Relaxed structures from a DFT study of interstitial H in amorphous In-Zn oxide (In:Zn = 1:2)

They can include metastable forms and reference structures, such as a clean host or a free molecule. Learned potentials proposed many of the starting structures, and made any amorphous part.

A periodic cell (HIn24O84Zn48, charge -1), relaxed in r2SCAN:
157
Lattice="12.443 0 0 0 12.443 0 0 0 12.443" pbc="T T T"
Zn 10.773 6.362 0.019
O 11.615 11.453 0.002
O 8.827 5.977 0.105
O 1.514 6.478 0.142
O 9.002 9.545 0.193
O 3.674 10.716 0.242
Zn 7.71 1.792 0.549
In 4.338 0.309 0.629
In 3.773 6.134 0.558
In 11.096 9.472 0.593
O 4.039 8.195 1.044
O 2.142 0.251 1.129
O 4.764 2.357 1.114
Zn 0.707 1.57 1.222
O 8.487 0.059 1.302
O 11.107 1.982 1.277
O 0.762 9.6 1.427
O 6.561 10.242 1.39
O 11.274 7.525 1.506
Zn 6.047 7.964 1.512
O 5.778 5.869 1.575
O 0.807 3.709 1.749
Zn 3.161 3.246 1.786
In 10.481 0.009 1.89
In 7.863 5.222 1.917
In 1.017 7.547 1.856
O 7.582 3.073 2.071
In 8.394 9.619 2.264
Zn 11.348 3.588 2.364
O 7.858 7.613 2.4
In 3.826 9.916 2.35
O 3.277 5.169 2.471
O 10.394 10.293 2.557
Zn 6.547 11.793 2.644
O 4.538 11.918 2.58
O 9.859 4.863 2.748
O 12.431 0.083 2.83
Zn 5.74 2.589 2.779
Zn 10.663 6.598 3.064
Zn 0.538 10.662 3.085
Zn 2.722 0.18 3.153
Zn 1.514 4.775 3.234
O 2.621 2.077 3.288
O 0.149 6.172 3.333
O 2.368 7.839 3.487
O 6.517 1.018 3.616
Zn 8.285 1.873 3.634
In 5.055 5.513 3.567
O 5.099 8.854 3.659
O 7.704 10.689 3.93
O 2.386 10.818 3.865
O 9.875 0.705 3.953
O 7.176 5.434 4.052
O 11.489 3.179 4.31
Zn 8.009 7.162 4.337
O 5.056 3.555 4.415
Zn 10.556 9.494 4.417
O 0.004 9.341 4.458
In 11.959 1.114 4.58
Zn 9.645 4.108 4.563
O 9.987 7.561 4.595
In 0.76 7.446 4.86
Zn 6.309 9.741 4.936
Zn 8.822 11.861 5.025
O 1.912 4.69 5.134
In 3.715 8.23 5.095
Zn 5.581 0.556 5.236
In 3.039 2.766 5.198
O 8.26 3.006 5.237
O 4.661 6.339 5.491
Zn 6.673 4.106 5.639
O 7.323 8.258 5.743
Zn 1.35 10.34 5.672
O 0.078 11.883 5.826
O 0.965 2.093 5.894
O 9.88 10.454 5.944
O 5.46 11.159 5.93
In 12.424 4.163 5.985
O 7.542 0.389 6.115
O 3.914 1.088 6.123
O 10.303 4.825 6.231
Zn 10.539 6.745 6.337
O 1.922 8.473 6.312
Zn 3.316 5.392 6.512
O 0.053 6.338 6.486
Zn 6.188 7.112 6.83
O 4.694 8.751 6.841
Zn 8.684 9.154 6.801
Zn 8.029 1.991 6.94
O 3.222 3.629 7.215
O 7.325 5.395 7.249
Zn 11.056 11.487 7.175
In 1.372 0.522 7.258
O 6.247 2.845 7.376
Zn 6.785 11.723 7.419
In 4.225 10.72 7.532
O 2.157 11.018 7.562
Zn 9.129 4.433 7.716
O 9.683 7.737 7.701
H 9.546 12.407 7.715
Zn 1.306 7.248 7.78
In 4.421 1.997 8.053
O 12.253 3.657 8.073
O 7.707 10.225 8.141
O 3.026 6.401 8.171
O 11.997 0.419 8.296
O 9.157 2.561 8.381
O 5.272 0.003 8.511
Zn 11.101 2.113 8.504
Zn 1.745 3.401 8.521
Zn 4.19 7.884 8.57
Zn 6.321 4.227 8.714
O 2.395 1.585 8.757
O 6.147 7.522 8.843
Zn 8.178 6.637 8.853
Zn 9.096 11.343 8.893
O 10.929 10.434 9.121
O 0.068 7.22 9.257
O 9.799 5.325 9.385
O 3.904 9.639 9.39
In 11.87 5.185 9.528
In 10.617 8.397 9.489
Zn 2.037 10.352 9.493
Zn 6.958 9.184 9.618
O 4.63 3.656 9.696
Zn 3.378 5.248 9.813
O 1.483 4.686 9.993
O 7.159 5.207 10.108
O 8.606 8.132 10.11
Zn 8.909 1.597 10.192
O 10.904 1.612 10.398
In 11.579 12.086 10.382
Zn 5.457 12.32 10.425
O 1.249 11.856 10.505
O 8.768 12.147 10.569
Zn 2.029 1.224 10.67
Zn 5.966 6.531 10.685
O 6.113 10.477 10.797
O 4.048 6.734 10.928
Zn 8.752 4.66 11.04
O 3.928 1.027 11.089
Zn 0.868 7.659 11.089
O 1.859 9.255 11.095
O 11.343 8.049 11.434
Zn 4.456 2.889 11.512
In 4.422 9.137 11.5
O 8.765 2.842 11.68
O 11.5 4.714 11.651
O 0.862 2.245 11.784
Zn 10.899 2.722 11.949
O 6.315 7.959 11.94
Zn 8.272 7.819 12.004
O 6.356 0.534 12.124
In 1.147 4.301 12.118
In 7.636 11.223 12.152
O 3.245 4.188 12.333
In 1.534 10.973 12.428

A periodic cell (HIn24O84Zn48, charge -1), relaxed in HSE06:
157
Lattice="12.443 0 0 0 12.443 0 0 0 12.443" pbc="T T T"
Zn 10.768 6.353 0.017
O 8.821 5.975 0.126
O 1.509 6.487 0.15
O 9.005 9.565 0.187
O 3.657 10.701 0.247
Zn 7.733 1.787 0.548
In 4.317 0.307 0.625
In 3.769 6.146 0.564
In 11.09 9.468 0.583
O 4.057 8.198 1.048
O 2.124 0.242 1.109
O 4.721 2.355 1.128
Zn 0.705 1.571 1.183
O 8.544 0.063 1.256
O 11.128 1.974 1.271
O 0.753 9.59 1.422
O 6.573 10.258 1.385
O 11.274 7.527 1.499
Zn 6.055 7.949 1.514
O 5.782 5.864 1.586
O 0.828 3.716 1.739
Zn 3.137 3.257 1.795
In 10.493 0.011 1.906
In 7.861 5.208 1.928
In 1.004 7.549 1.854
O 7.574 3.07 2.07
In 8.392 9.642 2.251
Zn 11.367 3.573 2.37
O 7.86 7.645 2.4
In 3.803 9.911 2.354
O 3.283 5.181 2.47
O 10.389 10.291 2.546
O 4.511 11.908 2.561
O 9.863 4.852 2.749
Zn 6.502 11.773 2.663
O 12.422 0.073 2.845
Zn 5.732 2.57 2.772
Zn 2.705 0.182 3.131
Zn 10.664 6.593 3.055
Zn 0.53 10.648 3.078
Zn 1.52 4.795 3.238
O 2.611 2.076 3.305
O 0.155 6.187 3.33
O 2.355 7.846 3.481
O 6.508 1.005 3.619
Zn 8.271 1.862 3.641
In 5.057 5.499 3.564
O 5.067 8.887 3.678
O 2.374 10.815 3.849
O 7.698 10.687 3.923
O 9.879 0.706 3.955
O 7.173 5.446 4.04
O 11.504 3.168 4.317
Zn 8.007 7.178 4.326
O 5.055 3.559 4.408
Zn 10.552 9.486 4.412
O 12.441 9.344 4.466
In 11.968 1.108 4.584
Zn 9.665 4.101 4.57
O 9.99 7.552 4.59
In 0.756 7.462 4.851
Zn 6.303 9.745 4.947
Zn 8.819 11.854 5.025
O 1.904 4.668 5.138
In 3.707 8.221 5.097
In 3.035 2.76 5.202
O 8.262 3.012 5.229
Zn 5.597 0.554 5.264
O 4.65 6.34 5.472
Zn 6.678 4.11 5.633
O 7.325 8.262 5.744
Zn 1.358 10.346 5.662
O 0.085 11.892 5.834
O 0.961 2.082 5.904
O 9.882 10.451 5.939
In 12.428 4.154 5.99
O 5.466 11.158 5.963
O 7.553 0.386 6.13
O 3.924 1.105 6.126
O 10.324 4.822 6.232
Zn 10.547 6.744 6.335
O 1.92 8.471 6.299
Zn 3.313 5.39 6.51
O 0.064 6.337 6.459
Zn 6.19 7.122 6.828
O 4.678 8.748 6.841
Zn 8.692 9.153 6.806
Zn 8.027 2.001 6.933
O 3.227 3.627 7.207
Zn 11.059 11.497 7.168
In 1.388 0.521 7.257
O 7.33 5.394 7.254
O 6.246 2.842 7.383
Zn 6.789 11.731 7.444
In 4.238 10.71 7.552
O 2.184 11.028 7.554
Zn 9.147 4.433 7.718
O 9.701 7.74 7.705
H 9.578 12.413 7.715
Zn 1.297 7.234 7.77
In 4.422 2 8.047
O 12.25 3.655 8.078
O 7.721 10.227 8.139
O 3.022 6.403 8.169
O 12.035 0.408 8.309
O 9.175 2.56 8.366
O 5.267 0.005 8.524
Zn 11.11 2.091 8.523
Zn 1.748 3.403 8.514
Zn 4.192 7.882 8.578
O 2.406 1.591 8.745
Zn 6.311 4.234 8.714
O 6.149 7.526 8.841
Zn 8.178 6.629 8.863
Zn 9.109 11.342 8.916
O 10.917 10.436 9.163
O 0.05 7.208 9.251
O 9.808 5.321 9.389
O 3.911 9.63 9.409
In 11.87 5.18 9.53
In 10.612 8.393 9.493
Zn 2.06 10.357 9.495
Zn 6.971 9.192 9.614
O 4.627 3.66 9.694
Zn 3.373 5.257 9.828
O 1.478 4.69 9.99
O 7.158 5.208 10.11
O 8.61 8.126 10.111
Zn 8.883 1.61 10.175
O 10.871 1.534 10.408
In 11.662 12.069 10.363
Zn 5.507 12.336 10.437
O 1.299 11.866 10.512
O 8.508 12.201 10.476
Zn 2.06 1.232 10.665
Zn 5.971 6.543 10.684
O 6.109 10.466 10.814
O 4.057 6.736 10.942
Zn 8.746 4.669 11.049
O 3.95 1.038 11.096
Zn 0.848 7.657 11.089
O 1.798 9.269 11.078
O 11.321 8.039 11.432
Zn 4.45 2.902 11.523
In 4.47 9.154 11.522
O 11.51 4.707 11.643
O 8.782 2.847 11.675
O 0.864 2.262 11.753
Zn 10.903 2.696 11.931
O 6.325 7.959 11.947
Zn 8.28 7.829 12.009
In 1.15 4.308 12.112
O 6.33 0.526 12.192
In 7.624 11.237 12.161
O 3.242 4.215 12.324
In 1.53 10.952 12.423
O 11.638 11.422 12.411

A periodic cell (HIn24O84Zn48, charge -1), relaxed in r2SCAN:
157
Lattice="12.443 0 0 0 12.443 0 0 0 12.443" pbc="T T T"
O 8.816 5.944 0.04
O 1.511 6.489 0.13
O 11.648 11.445 0.084
O 3.766 10.749 0.202
O 8.939 9.46 0.277
Zn 7.726 1.786 0.491
In 3.735 6.112 0.53
In 4.368 0.366 0.593
In 11.054 9.468 0.618
O 4.15 8.169 1.005
O 2.172 0.24 1.097
O 4.822 2.376 1.104
Zn 0.697 1.553 1.202
O 11.076 1.955 1.238
Zn 6.106 7.73 1.335
O 8.415 0.057 1.399
O 0.746 9.581 1.406
O 6.501 10.302 1.437
O 5.783 5.734 1.521
O 11.255 7.5 1.466
O 0.776 3.714 1.717
Zn 3.186 3.226 1.764
In 7.875 5.154 1.869
In 0.991 7.545 1.855
In 10.486 12.416 1.863
O 7.621 3.007 2.066
In 4.331 10.011 2.166
Zn 11.331 3.567 2.331
In 8.317 9.551 2.327
O 3.287 5.144 2.446
O 7.798 7.545 2.371
O 10.322 10.285 2.556
Zn 6.76 11.944 2.628
O 4.629 12.07 2.629
O 9.839 4.843 2.715
O 0.023 0.069 2.811
Zn 5.775 2.569 2.786
Zn 10.631 6.586 3.035
Zn 2.675 0.134 3.103
Zn 0.647 10.645 3.07
O 2.602 2.053 3.24
Zn 1.501 4.807 3.176
O 0.095 6.157 3.332
O 2.348 7.69 3.479
Zn 8.345 1.874 3.632
In 5.059 5.484 3.556
O 5.173 8.93 3.702
O 6.553 1.057 3.776
O 9.896 0.664 3.919
O 2.456 10.816 3.922
O 7.179 5.358 4.026
O 7.711 10.703 3.972
O 11.447 3.155 4.272
Zn 7.978 7.109 4.317
O 5.015 3.528 4.403
O 0.018 9.332 4.415
Zn 10.576 9.532 4.396
Zn 9.591 4.065 4.53
O 9.943 7.617 4.519
In 11.955 1.1 4.556
Zn 5.136 0.461 4.901
In 0.754 7.431 4.852
In 3.674 8.317 4.977
Zn 8.854 11.861 5.028
O 1.874 4.706 5.093
Zn 6.304 9.787 5.079
In 2.934 2.771 5.156
O 8.29 2.897 5.301
O 4.646 6.408 5.444
Zn 6.661 3.951 5.613
Zn 1.4 10.358 5.644
O 7.33 8.232 5.722
O 0.103 11.861 5.786
O 0.898 2.118 5.884
In 12.371 4.196 5.929
O 9.906 10.478 5.971
O 5.677 11.401 5.988
O 3.707 1.023 6.071
O 10.303 4.936 6.082
H 8.054 0.329 6.162
Zn 10.549 6.836 6.253
O 1.929 8.493 6.283
Zn 3.3 5.415 6.435
O 0.046 6.373 6.498
Zn 6.222 6.995 6.724
O 4.693 8.975 6.667
Zn 8.656 9.181 6.791
Zn 8.076 1.87 7.082
O 3.213 3.642 7.152
O 7.293 5.338 7.163
Zn 11.174 11.311 7.176
In 1.288 0.536 7.253
O 6.24 2.748 7.308
In 4.224 10.87 7.458
Zn 6.848 12.008 7.459
Zn 9.156 4.571 7.594
O 2.137 11.054 7.57
O 9.673 7.755 7.651
Zn 1.32 7.291 7.76
In 4.362 2.005 7.997
O 12.269 3.727 8.023
O 7.648 10.27 8.04
O 3.065 6.454 8.091
O 11.82 0.402 8.196
O 9.305 2.803 8.234
Zn 4.214 7.989 8.332
O 5.113 0.059 8.5
Zn 11.107 2.172 8.461
Zn 1.733 3.443 8.478
Zn 6.348 4.171 8.634
O 8.004 0.535 8.681
O 2.317 1.612 8.736
O 6.127 7.521 8.714
Zn 8.179 6.67 8.823
O 10.825 10.458 9.001
O 0.099 7.277 9.249
Zn 8.888 11.235 9.155
O 3.941 9.659 9.309
O 9.817 5.455 9.355
In 10.614 8.404 9.44
In 11.878 5.23 9.486
Zn 6.898 9.198 9.503
Zn 2.075 10.384 9.483
O 4.62 3.683 9.616
Zn 3.378 5.301 9.721
O 1.495 4.722 9.966
O 7.17 5.215 10.005
O 8.588 8.203 10.046
Zn 8.848 1.536 10.089
O 10.874 1.631 10.333
Zn 5.519 12.359 10.367
O 1.148 11.818 10.494
In 11.423 12.063 10.451
Zn 1.989 1.181 10.644
Zn 5.93 6.512 10.559
O 6.167 10.498 10.753
Zn 8.764 4.635 10.94
O 4.04 6.709 10.917
O 9.211 11.912 10.909
O 3.915 1.049 11.065
Zn 0.876 7.706 11.088
O 1.982 9.25 11.105
Zn 4.409 2.916 11.424
O 11.341 8.107 11.403
In 4.393 9.108 11.409
O 8.743 2.807 11.588
O 11.494 4.716 11.599
O 0.845 2.225 11.768
O 6.328 7.94 11.815
Zn 10.869 2.697 11.9
Zn 8.287 7.79 11.917
O 6.407 0.518 12.06
In 1.126 4.286 12.082
In 7.659 11.177 12.172
O 3.219 4.15 12.331
Zn 10.764 6.362 12.408
In 1.556 10.955 12.432

A periodic cell (HIn24O84Zn48, charge -1), relaxed in HSE06:
157
Lattice="12.443 0 0 0 12.443 0 0 0 12.443" pbc="T T T"
O 8.816 5.941 0.056
O 1.509 6.497 0.144
O 11.633 11.436 0.09
O 3.774 10.732 0.155
O 8.943 9.467 0.268
Zn 7.728 1.783 0.486
In 3.725 6.115 0.53
In 4.35 0.366 0.575
In 11.047 9.472 0.618
O 4.182 8.158 0.976
O 2.17 0.2 1.103
O 4.795 2.371 1.099
Zn 0.692 1.516 1.202
O 11.075 1.953 1.247
Zn 6.133 7.682 1.287
O 8.418 0.056 1.398
O 0.742 9.586 1.404
O 6.526 10.299 1.408
O 5.795 5.716 1.526
O 11.257 7.51 1.46
O 0.802 3.721 1.73
Zn 3.17 3.235 1.772
In 7.881 5.141 1.884
In 0.979 7.559 1.85
In 10.478 12.416 1.873
O 7.612 3.009 2.061
In 4.424 9.997 2.084
Zn 11.357 3.553 2.35
In 8.314 9.563 2.309
O 3.303 5.161 2.446
O 7.801 7.567 2.36
O 10.303 10.286 2.55
Zn 6.751 11.95 2.622
O 4.643 12.038 2.55
O 9.845 4.836 2.72
O 0 0.077 2.814
Zn 5.76 2.568 2.772
Zn 10.634 6.585 3.026
Zn 2.738 0.124 3.113
Zn 0.669 10.66 3.07
Zn 1.516 4.844 3.181
O 2.64 2.041 3.258
O 0.102 6.182 3.328
O 2.328 7.707 3.472
Zn 8.335 1.873 3.63
In 5.066 5.484 3.556
O 5.142 8.967 3.697
O 6.54 1.064 3.77
O 9.892 0.665 3.921
O 7.177 5.381 4.017
O 7.696 10.702 3.953
O 2.425 10.863 3.986
O 11.46 3.143 4.288
Zn 7.975 7.135 4.301
O 5.023 3.542 4.399
O 0.005 9.352 4.412
Zn 10.567 9.533 4.391
Zn 9.612 4.064 4.541
O 9.945 7.612 4.516
In 11.951 1.09 4.56
In 0.741 7.468 4.839
Zn 5.242 0.547 5.032
In 3.652 8.341 4.955
Zn 8.846 11.851 5.017
O 1.87 4.679 5.094
Zn 6.284 9.799 5.074
In 2.925 2.762 5.167
O 8.293 2.905 5.289
O 4.631 6.428 5.424
Zn 6.668 3.947 5.609
O 7.318 8.24 5.717
Zn 1.385 10.383 5.655
O 0.069 11.877 5.812
O 0.897 2.1 5.892
In 12.38 4.192 5.932
O 9.89 10.474 5.97
O 5.694 11.409 6.027
O 3.745 1.061 6.096
O 10.324 4.925 6.093
H 8.041 0.33 6.155
Zn 10.553 6.827 6.247
O 1.912 8.504 6.274
Zn 3.296 5.419 6.425
O 0.056 6.376 6.459
O 4.651 9.014 6.641
Zn 6.231 6.979 6.706
Zn 8.656 9.166 6.796
Zn 8.074 1.862 7.084
O 3.21 3.648 7.153
O 7.306 5.331 7.168
Zn 11.158 11.299 7.189
In 1.249 0.54 7.28
O 6.232 2.735 7.309
In 4.206 10.892 7.453
Zn 6.841 11.975 7.522
Zn 9.178 4.547 7.598
O 2.133 11.082 7.578
Zn 1.303 7.281 7.742
O 9.688 7.747 7.651
In 4.351 2.016 8.012
O 12.27 3.736 8.024
O 3.054 6.464 8.082
O 7.668 10.249 8.063
O 11.804 0.39 8.22
O 9.314 2.779 8.232
Zn 4.207 8.007 8.294
O 5.088 0.063 8.513
Zn 11.117 2.171 8.483
Zn 1.733 3.447 8.477
Zn 6.343 4.163 8.629
O 8.009 0.525 8.689
O 2.301 1.614 8.736
O 6.109 7.514 8.689
Zn 8.189 6.646 8.82
O 10.83 10.444 9.019
O 0.083 7.26 9.244
Zn 8.898 11.231 9.168
O 3.936 9.662 9.302
O 9.827 5.43 9.358
In 10.613 8.396 9.438
In 11.88 5.221 9.499
Zn 6.904 9.171 9.508
Zn 2.077 10.397 9.489
O 4.61 3.684 9.613
Zn 3.361 5.317 9.721
O 1.487 4.717 9.976
O 7.167 5.208 10
O 8.599 8.174 10.037
Zn 8.866 1.529 10.087
O 10.891 1.619 10.352
Zn 5.503 12.34 10.377
Zn 5.924 6.513 10.533
O 1.136 11.81 10.516
In 11.418 12.053 10.471
Zn 1.98 1.171 10.646
O 6.183 10.492 10.747
O 4.042 6.707 10.924
O 9.216 11.912 10.917
Zn 8.749 4.638 10.951
O 3.908 1.054 11.067
Zn 0.866 7.706 11.087
O 1.974 9.245 11.096
Zn 4.394 2.924 11.429
O 11.334 8.111 11.399
In 4.395 9.093 11.381
O 8.745 2.804 11.584
O 11.508 4.717 11.606
O 0.867 2.227 11.792
O 6.338 7.938 11.78
Zn 10.861 2.694 11.912
Zn 8.299 7.795 11.911
O 6.4 0.51 12.065
In 1.128 4.28 12.094
In 7.662 11.186 12.163
O 3.213 4.17 12.33
Zn 10.763 6.364 12.407
In 1.569 10.931 12.431

A periodic cell (HIn24O84Zn48, charge -1), relaxed in r2SCAN:
157
Lattice="12.443 0 0 0 12.443 0 0 0 12.443" pbc="T T T"
In 1.551 10.957 0.014
O 8.812 6.003 0.068
O 1.51 6.49 0.145
O 8.956 9.55 0.23
O 3.719 10.75 0.33
Zn 7.718 1.811 0.515
In 3.75 6.125 0.561
In 11.063 9.482 0.598
In 4.35 0.347 0.682
O 2.118 0.276 1.107
O 4.788 2.371 1.139
O 4.063 8.196 1.07
Zn 0.677 1.599 1.192
O 11.09 1.963 1.22
O 8.437 0.065 1.335
O 0.723 9.607 1.425
O 11.249 7.525 1.483
Zn 6.047 7.904 1.487
O 6.53 10.304 1.475
O 5.776 5.834 1.578
O 0.787 3.709 1.706
Zn 3.162 3.248 1.777
In 10.471 0.007 1.901
In 7.857 5.217 1.893
In 1.001 7.558 1.867
O 7.572 3.055 2.074
Zn 11.319 3.578 2.317
In 8.372 9.615 2.321
O 7.816 7.614 2.418
In 3.955 9.988 2.369
O 3.268 5.161 2.47
O 10.383 10.29 2.573
O 9.826 4.873 2.729
Zn 6.715 11.895 2.659
O 4.554 12.042 2.749
Zn 5.742 2.562 2.821
O 12.429 0.088 2.894
Zn 2.501 0.173 3.105
Zn 10.639 6.614 3.055
Zn 0.488 10.633 3.125
Zn 1.48 4.768 3.21
O 2.612 2.077 3.26
O 0.114 6.166 3.309
O 2.347 7.774 3.511
Zn 8.292 1.901 3.59
In 5.05 5.481 3.575
O 5.12 8.894 3.706
O 6.524 1.026 3.772
O 2.395 10.775 3.811
O 9.784 0.668 3.876
O 7.774 10.735 4.016
O 7.185 5.378 4.062
O 11.483 3.214 4.242
Zn 7.998 7.124 4.348
O 5.021 3.536 4.424
Zn 9.622 4.094 4.543
O 12.418 9.296 4.477
Zn 10.53 9.543 4.475
O 9.962 7.588 4.588
In 11.875 1.114 4.67
Zn 4.991 0.31 4.771
In 0.741 7.392 4.871
Zn 6.343 9.755 4.977
O 1.877 4.725 5.123
In 3.703 8.226 5.079
In 2.958 2.777 5.178
Zn 8.761 12.012 5.194
O 8.302 2.897 5.306
O 4.666 6.348 5.489
Zn 6.679 4.023 5.638
Zn 1.422 10.276 5.672
O 7.34 8.248 5.75
O 0.241 11.819 5.784
O 0.971 2.119 5.89
O 5.607 11.296 5.916
H 9.903 1.927 6.003
In 12.377 4.124 5.978
O 9.894 10.558 6.033
O 3.688 0.981 6.082
O 10.254 4.815 6.218
Zn 10.498 6.727 6.324
O 1.923 8.43 6.314
O 10.613 1.398 6.402
Zn 3.309 5.378 6.488
O 0.012 6.316 6.506
Zn 6.208 7.055 6.794
O 4.721 8.84 6.78
Zn 8.669 9.198 6.808
Zn 7.87 1.728 6.917
Zn 11.216 11.44 7.129
In 1.469 0.487 7.189
O 3.215 3.611 7.189
O 7.307 5.367 7.234
Zn 6.992 12.009 7.165
O 6.204 2.819 7.292
In 4.378 10.789 7.551
O 2.29 10.997 7.59
Zn 9.093 4.35 7.704
O 9.669 7.762 7.676
Zn 1.299 7.205 7.779
In 4.407 1.971 7.99
O 7.584 10.312 8.045
O 12.228 3.621 8.063
O 3.048 6.405 8.146
O 12.091 0.234 8.32
Zn 11.046 1.983 8.275
O 8.949 2.529 8.375
O 5.363 0.056 8.476
Zn 1.712 3.36 8.49
Zn 4.183 7.917 8.475
O 2.405 1.563 8.75
Zn 6.342 4.181 8.685
Zn 8.173 6.641 8.836
O 6.131 7.512 8.799
O 10.79 10.435 9.117
Zn 8.917 10.969 9.197
O 9.785 5.349 9.348
O 0.08 7.205 9.27
O 4.004 9.632 9.392
In 11.859 5.145 9.493
In 10.629 8.35 9.465
Zn 6.822 9.204 9.54
Zn 2.139 10.377 9.496
O 4.646 3.634 9.665
Zn 3.389 5.232 9.775
O 1.493 4.672 9.959
Zn 8.881 1.614 10.122
O 7.157 5.213 10.079
O 8.572 8.237 10.054
O 10.885 1.61 10.241
In 11.588 12.088 10.359
Zn 5.476 12.362 10.406
O 1.267 11.811 10.545
O 8.773 12.167 10.602
Zn 2.018 1.203 10.657
Zn 5.946 6.523 10.657
O 6.12 10.504 10.809
O 4.042 6.686 10.942
Zn 8.751 4.652 11.013
O 3.914 1.01 11.117
Zn 0.891 7.685 11.089
O 1.985 9.239 11.12
O 11.355 8.087 11.418
Zn 4.438 2.884 11.479
In 4.391 9.134 11.521
O 11.496 4.72 11.614
O 0.807 2.24 11.731
O 8.793 2.834 11.662
Zn 10.946 2.661 11.846
Zn 8.256 7.847 11.947
O 6.298 7.963 11.919
O 6.344 0.554 12.129
In 1.139 4.304 12.082
In 7.6 11.231 12.191
O 3.23 4.157 12.336
Zn 10.771 6.364 12.436
O 11.582 11.462 12.434

A periodic cell (HIn24O84Zn48, charge -1), relaxed in HSE06:
157
Lattice="12.443 0 0 0 12.443 0 0 0 12.443" pbc="T T T"
In 1.553 10.944 0.015
O 8.812 5.997 0.089
O 1.505 6.499 0.158
O 8.955 9.563 0.223
O 3.709 10.745 0.34
Zn 7.733 1.803 0.511
In 3.742 6.135 0.569
In 11.056 9.484 0.59
In 4.334 0.35 0.681
O 2.106 0.267 1.098
O 4.754 2.371 1.147
O 4.071 8.2 1.067
Zn 0.67 1.594 1.172
O 11.092 1.955 1.219
O 8.453 0.058 1.324
O 0.714 9.604 1.417
O 11.25 7.533 1.478
Zn 6.05 7.895 1.478
O 6.535 10.304 1.469
O 5.78 5.833 1.59
O 0.797 3.715 1.704
Zn 3.144 3.259 1.785
In 10.465 0.01 1.917
In 7.856 5.209 1.907
In 0.99 7.567 1.865
O 7.566 3.059 2.067
Zn 11.328 3.566 2.325
In 8.368 9.628 2.303
O 7.819 7.637 2.417
In 3.952 9.993 2.368
O 3.276 5.173 2.472
O 10.371 10.293 2.561
O 9.826 4.865 2.737
Zn 6.702 11.892 2.654
O 4.551 12.041 2.736
Zn 5.735 2.556 2.81
O 12.409 0.089 2.896
Zn 10.639 6.611 3.045
Zn 2.514 0.178 3.089
Zn 0.492 10.636 3.113
Zn 1.485 4.794 3.212
O 2.606 2.079 3.275
O 0.119 6.187 3.308
O 2.334 7.781 3.508
Zn 8.279 1.901 3.591
In 5.054 5.472 3.573
O 5.092 8.914 3.715
O 6.517 1.025 3.765
O 2.395 10.777 3.788
O 9.784 0.679 3.873
O 7.765 10.728 4.001
O 7.182 5.392 4.055
O 11.497 3.211 4.253
Zn 7.998 7.141 4.338
O 5.023 3.54 4.418
O 12.416 9.312 4.477
Zn 10.527 9.537 4.464
Zn 9.641 4.091 4.559
O 9.968 7.584 4.585
In 11.897 1.125 4.664
Zn 5.013 0.314 4.797
In 0.734 7.421 4.86
Zn 6.336 9.754 4.978
O 1.874 4.708 5.126
In 3.698 8.213 5.075
In 2.951 2.777 5.182
Zn 8.761 11.996 5.169
O 8.306 2.901 5.301
O 4.659 6.347 5.474
Zn 6.681 4.019 5.638
Zn 1.438 10.286 5.655
O 7.346 8.255 5.752
O 0.274 11.84 5.769
O 0.971 2.122 5.904
O 5.602 11.289 5.933
H 9.908 1.838 6.005
In 12.386 4.129 5.981
O 9.897 10.557 6.025
O 3.694 0.999 6.081
O 10.276 4.818 6.224
Zn 10.507 6.733 6.324
O 1.924 8.437 6.298
O 10.636 1.341 6.399
Zn 3.306 5.377 6.486
O 0.024 6.325 6.477
Zn 6.217 7.06 6.791
O 4.708 8.837 6.773
Zn 8.675 9.199 6.824
Zn 7.872 1.741 6.922
Zn 11.214 11.5 7.069
In 1.484 0.488 7.188
O 3.221 3.608 7.183
O 7.312 5.365 7.242
Zn 6.983 11.995 7.196
O 6.201 2.817 7.305
In 4.381 10.776 7.558
O 2.309 11.008 7.585
Zn 9.108 4.351 7.707
O 9.69 7.769 7.685
Zn 1.288 7.202 7.767
In 4.405 1.971 7.984
O 12.226 3.629 8.064
O 3.037 6.408 8.142
O 7.598 10.303 8.067
O 12.117 0.218 8.315
Zn 11.059 1.972 8.283
O 8.986 2.525 8.364
O 5.34 0.053 8.486
Zn 1.714 3.362 8.484
Zn 4.187 7.914 8.47
O 2.409 1.568 8.743
Zn 6.327 4.19 8.69
O 6.129 7.508 8.796
Zn 8.175 6.629 8.852
O 10.786 10.433 9.167
Zn 8.935 10.977 9.218
O 0.068 7.2 9.267
O 9.795 5.342 9.354
O 4.007 9.623 9.395
In 11.861 5.146 9.499
In 10.625 8.351 9.474
Zn 2.16 10.383 9.499
Zn 6.827 9.198 9.552
O 4.636 3.641 9.667
Zn 3.376 5.242 9.787
O 1.484 4.67 9.961
Zn 8.876 1.612 10.115
O 7.157 5.211 10.087
O 8.577 8.221 10.059
O 10.876 1.54 10.248
In 11.645 12.06 10.343
Zn 5.486 12.358 10.419
O 1.298 11.811 10.553
O 8.597 12.193 10.565
Zn 2.031 1.206 10.656
Zn 5.945 6.529 10.658
O 6.096 10.488 10.829
Zn 8.748 4.654 11.025
O 4.043 6.681 10.957
O 3.92 1.02 11.127
Zn 0.886 7.692 11.091
O 1.983 9.243 11.12
O 11.348 8.086 11.417
Zn 4.425 2.895 11.487
In 4.397 9.141 11.531
O 11.506 4.718 11.609
O 0.806 2.252 11.72
O 8.806 2.83 11.655
Zn 10.956 2.634 11.832
O 6.3 7.964 11.917
Zn 8.257 7.849 11.954
In 1.137 4.308 12.084
O 6.318 0.544 12.177
In 7.575 11.232 12.198
O 3.22 4.179 12.338
Zn 10.77 6.365 12.434
O 11.596 11.438 12.407
